Relaxed surfaces of ThNi5Si3 (Cmcm)

Miller indices refer to the conventional cell with roughly a = 3.7 Å, b = 11.7 Å, c = 11.6 Å. A slab's termination, or an adsorbate's site, needn't be the most stable one. Unless it was free, the lattice is the bulk crystal's, which may come from another functional.

A (113) slab with CO added as an adsorbate (CNi60OSi36Th12), relaxed in HSE06+D4 with the first 65 atoms held:
110
Lattice="6.0993 0 0 0.5823 31.2444 0 0 0 23.3997" pbc="T T F"
Ni 2.23 17.373 6.542
Ni 5.051 1.871 6.668
Si 1.065 15.561 6.993
Ni 6.135 4.767 7.095
Si 2.906 12.07 7.084
Si 3.971 0.024 7.22
Si 6.27 27.805 7.293
Ni 1.121 13.357 7.462
Si 4.023 18.218 7.606
Si 1.556 19.227 7.615
Th 4.109 15.129 7.679
Ni 4.452 29.044 7.678
Si 0.733 2.595 7.788
Si 4.331 3.674 7.799
Ni 1.132 10.967 7.925
Ni 4.949 11.899 7.891
Ni 5.565 19.95 7.861
Th 1.493 30.755 7.921
Ni 3.294 9.958 7.951
Ni 6.099 17.424 7.955
Ni 0.55 25.653 8.013
Ni 4.479 26.654 8.012
Ni 1.182 8.303 8.134
Ni 4.52 24.004 8.12
Ni 2.215 27.64 8.095
Ni 2.809 1.809 8.175
Ni 2.254 4.273 8.152
Th 4.143 6.944 8.246
Th 1.435 22.67 8.233
Si 5.426 9.661 8.395
Si 2.679 25.369 8.467
Si 4.499 21.814 8.629
Si 1.072 6.117 8.697
Ni 2.199 17.417 8.984
Ni 3.271 19.856 8.961
Ni 5.02 1.746 9.125
Ni 1.184 15.09 9.216
Si 5.98 13.209 9.343
Ni 6.007 4.09 9.372
Ni 4.564 30.725 9.419
Si 1.864 9.682 9.694
Si 5.206 25.336 9.729
Si 3.272 28.851 9.66
Ni 4.365 17.673 10.001
Ni 1.067 2.047 10.233
Ni 6.102 10.982 10.169
Th 2.943 12.585 10.174
Si 6.397 16.87 10.232
Ni 3.37 26.631 10.29
Si 3.107 1.264 10.439
Ni 2.157 7.436 10.406
Ni 6.099 8.511 10.45
Ni 5.505 23.065 10.367
Ni 3.341 24.133 10.45
Th 6.324 28.253 10.446
Ni 3.942 9.586 10.493
Si 2.993 15.758 10.46
Th 6.457 20.012 10.453
Ni 1.177 25.201 10.533
Ni 3.312 21.634 10.61
Si 5.802 0.151 10.667
Th 3.156 4.437 10.726
Ni 6.096 6.04 10.73
Ni 5.032 14.975 10.667
Ni 2.316 30.593 10.899
Si 4.233 7.358 11.208
Si 3.393 19.436 11.229
Si 1.472 22.95 11.176
Ni 2.121 17.567 11.414
Si 0.102 3.843 11.545
Ni 6.23 12.928 11.549
Ni 4.905 1.985 11.584
Ni 1.093 15.336 11.775
Ni 3.452 28.411 11.913
Ni 4.495 30.919 11.935
Si 5.002 10.911 12.127
Si 2.182 26.452 12.224
Si 3.993 22.884 12.385
Si 0.658 7.345 12.457
Th 1.913 10.05 12.605
Th 5.211 25.601 12.62
Ni 3.905 12.756 12.741
Ni 3.333 15.216 12.697
Ni 4.934 8.737 12.755
Ni 4.485 20.637 12.752
Ni 2.191 24.272 12.778
Ni 4.948 6.037 12.941
Ni 2.78 7.082 12.93
Th 5.13 17.535 12.907
Ni 2.187 21.603 12.853
Ni 6.107 22.638 12.876
Ni 0.616 30.802 12.916
Ni 1.163 5.128 12.968
Si 1.84 13.416 12.964
Si 5.389 14.447 13.033
Ni 1.137 28.293 13.03
Th 1.893 1.891 13.129
Ni 2.122 19.19 13.188
Si 5.165 29.062 13.218
Si 2.666 30.03 13.228
Ni 4.9 3.622 13.401
Si 2.054 16.93 13.548
Si 0.392 20.493 13.568
Si 4.925 1.373 13.72
Si 3.177 4.972 13.77
Ni 6.236 12.155 13.807
Ni 1.05 15.069 14.223
Ni 4.425 30.82 14.37
C 0.605 11.408 15.296
O 0.938 10.945 16.285
